Relaxed point defects in Pr2Pb2O7 (Fd-3m)

Each is one defect in a periodic cell, named by the atoms that it adds and removes. Nearby atoms may have rearranged, and its site needn't be the most stable one. Unless it was free, the lattice is the bulk crystal's, which may come from another functional.

One O vacancy (O55Pb16Pr16), relaxed in r2SCAN:
87
Lattice="0 10.948 0 -10.948 0 0 -10.948 10.948 10.948" pbc="T T T"
Pr -2.75 2.733 0.004
Pb -5.51 5.437 0.026
Pr -10.926 5.452 0.012
Pb -8.273 2.587 0.15
O -1.424 9.59 0.971
O -6.801 3.988 1.088
O -9.639 9.88 1.306
O -11.936 1.369 1.369
O -4.189 1.369 1.369
O -9.639 3.805 1.431
O -4.089 4.525 1.387
O -9.57 6.843 1.369
O -6.504 6.843 1.369
O -1.698 6.843 1.369
O -4.089 9.16 1.35
O -6.801 9.697 1.649
O -12.372 4.095 1.766
Pb -8.273 11.098 2.587
Pb -13.676 5.525 2.75
Pr -8.224 5.468 2.743
Pr -10.926 8.233 2.725
Pb -5.51 8.248 2.711
Pr -2.75 10.952 2.733
Pb -10.994 2.766 2.766
Pr -5.318 2.856 2.856
O -4.124 6.873 3.713
O -9.639 12.379 3.805
O -9.137 9.656 4.029
O -6.801 12.036 3.988
O -14.662 4.141 4.141
O -9.97 4.138 4.138
O -6.836 4.138 4.138
O -12.322 6.486 4.125
O -6.841 7.247 4.099
O -12.319 9.596 4.089
O -4.505 9.611 4.074
O -12.372 12.714 4.095
O -9.591 6.878 4.475
O -15.037 12.335 4.525
Pb -8.218 8.25 5.435
Pb -5.51 10.974 5.437
Pr -16.448 5.506 5.506
Pb -10.942 5.491 5.491
Pr -13.692 8.226 5.459
Pr -10.926 10.96 5.452
Pb -13.676 13.698 5.525
Pr -8.224 13.691 5.468
O -6.841 9.586 6.438
O -12.322 15.073 6.486
O -15.037 6.843 6.843
O -11.943 6.843 6.843
O -7.249 6.843 6.843
O -9.591 9.21 6.807
O -15.072 9.972 6.812
O -17.452 12.317 6.843
O -12.646 12.317 6.843
O -9.57 12.317 6.843
O -15.072 14.661 6.873
O -9.591 15.423 6.878
O -12.322 9.56 7.199
O -17.789 15.047 7.247
Pr -16.448 8.179 8.179
Pb -10.942 8.194 8.194
Pb -13.676 10.935 8.16
Pr -8.224 10.942 8.217
Pb -16.458 13.659 8.248
Pr -10.926 13.673 8.233
Pb -19.166 16.383 8.25
Pr -13.692 16.407 8.226
O -15.037 12.298 9.16
O -9.591 17.755 9.21
O -17.784 9.547 9.547
O -14.662 9.544 9.544
O -9.97 9.547 9.547
O -12.372 11.919 9.59
O -15.453 15.022 9.611
O -12.319 15.037 9.596
O -17.789 17.386 9.586
O -12.322 18.147 9.56
O -17.749 12.597 9.697
O -20.085 14.977 9.656
O -20.587 12.254 9.88
O -15.072 17.76 9.972
Pr -16.266 10.829 10.829
Pb -10.994 10.919 10.919
Pb -13.676 19.108 10.935
Pr -19.172 19.165 10.942
